Relaxed crystal structures

ScAl3 (Pm-3m), relaxed in MS2:
{"group": "Pm-3m", "cell": {"a": 4.082}, "sites": [["Sc", "1a", 0, 0, 0], ["Al", "3c", 0, 0.5, 0.5]]}
